Relaxed structures from a DFT study of these cases:
- AlCl3 adsorbed on amorphous SiO2 with 4.1 OH per nm²
- the reaction O-H* + AlCl3 → O-AlCl2* + HCl on amorphous SiO2 with 4.1 OH per nm²

They can include metastable forms and reference structures, such as a clean host or a free molecule. Learned potentials proposed many of the starting structures, and made any amorphous part.

A slab (H12O60Si29), relaxed in r2SCAN+rVV10 with the first 34 atoms held:
101
Lattice="12.0481 0 0 -0.1842 12.0409 0 0 0 30" pbc="T T F"
H 6.495 8.504 6
H 1.397 2.37 6.221
H 5.891 4.253 6.189
H 11.44 11.547 6.235
O 0.269 11.591 6.618
O 0.771 2.226 6.933
O 8.161 3.645 7.092
H 10.633 4.226 7.212
Si 6.606 3.958 7.436
Si 6.571 8.685 7.449
Si 0.771 0.764 7.654
O 7.192 10.182 7.744
H 2.94 4.14 7.884
Si 9.444 3.98 8.027
O 5.941 2.668 8.148
O 7.549 7.546 8.092
O 5.076 8.57 8.086
O 2.237 0.405 8.21
O 6.488 5.182 8.481
O 9.145 0.083 8.704
O 11.695 0.874 8.784
O 9.067 5.368 8.81
O 3.884 10.753 8.875
O 9.703 2.679 8.951
Si 7.654 6.183 8.968
Si 7.948 10.878 9.001
Si 3.326 0.06 9.346
Si 10.2 1.178 9.301
Si 4.285 9.267 9.312
O 8.806 9.659 9.647
O 2.968 8.441 9.835
O 6.863 11.426 10.101
O 5.329 9.28 10.562
O 2.308 11.819 10.685
Si 3.016 4.297 9.33
O 3.014 5.893 9.456
O 4.472 1.164 9.66
Si 5.362 2.515 9.667
O 4.387 3.75 9.987
O 1.812 3.588 10.153
O 7.313 6.423 10.531
Si 2.849 7.019 10.572
O 6.524 2.615 10.814
O 10.337 1.092 10.903
Si 9.2 9.467 11.214
O 1.407 6.781 11.274
O 11.731 3.272 11.536
O 10.682 9.996 11.502
O 4.137 7.026 11.573
Si 1.3 3.313 11.669
O 8.997 7.956 11.712
Si 7.106 11.483 11.703
O 9.038 3.181 11.761
Si 10.452 2.368 11.905
Si 4.961 8.397 11.91
Si 7.612 2.436 12.002
Si 7.654 7.076 11.964
Si 2.006 0.281 12.142
O 7.947 0.858 12.072
O 8.182 10.36 12.104
O 1.948 1.915 12.218
O 0.326 11.791 12.372
O 6.408 7.995 12.495
O 1.689 4.573 12.641
Si 1.17 6.123 12.747
O 5.86 11.299 12.716
Si 11.425 10.575 12.815
O 3.97 9.254 12.85
O 7.936 6.022 13.144
O 11.709 6.158 13.337
O 2.759 11.616 13.267
O 10.707 1.841 13.4
O 0.232 9.325 13.368
O 7.15 2.77 13.528
O 1.965 7.179 13.708
O 10.351 11.23 13.872
Si 3.357 10.266 13.957
Si 1.162 8.445 14.374
H 7.992 10.293 14.414
Si 5.955 11.229 14.361
Si 10.34 0.698 14.477
Si 8.269 6.38 14.713
O 9.699 7.16 14.728
Si 7.397 1.823 14.831
O 7.132 10.219 14.846
O 6.267 0.687 14.934
O 8.802 1.013 14.896
Si 11.199 6.574 14.855
O 2.279 9.49 14.887
O 4.566 10.674 14.937
H 6.997 8.19 15.185
O 7.11 7.256 15.404
O 0.141 7.752 15.421
O 8.541 5.03 15.556
O 11.328 0.775 15.751
H 7.871 4.366 15.797
O 11.261 5.298 15.842
H 10.375 4.927 15.991
H 11.509 1.632 16.142
O 7.214 2.839 16.093
H 7.069 2.474 16.968
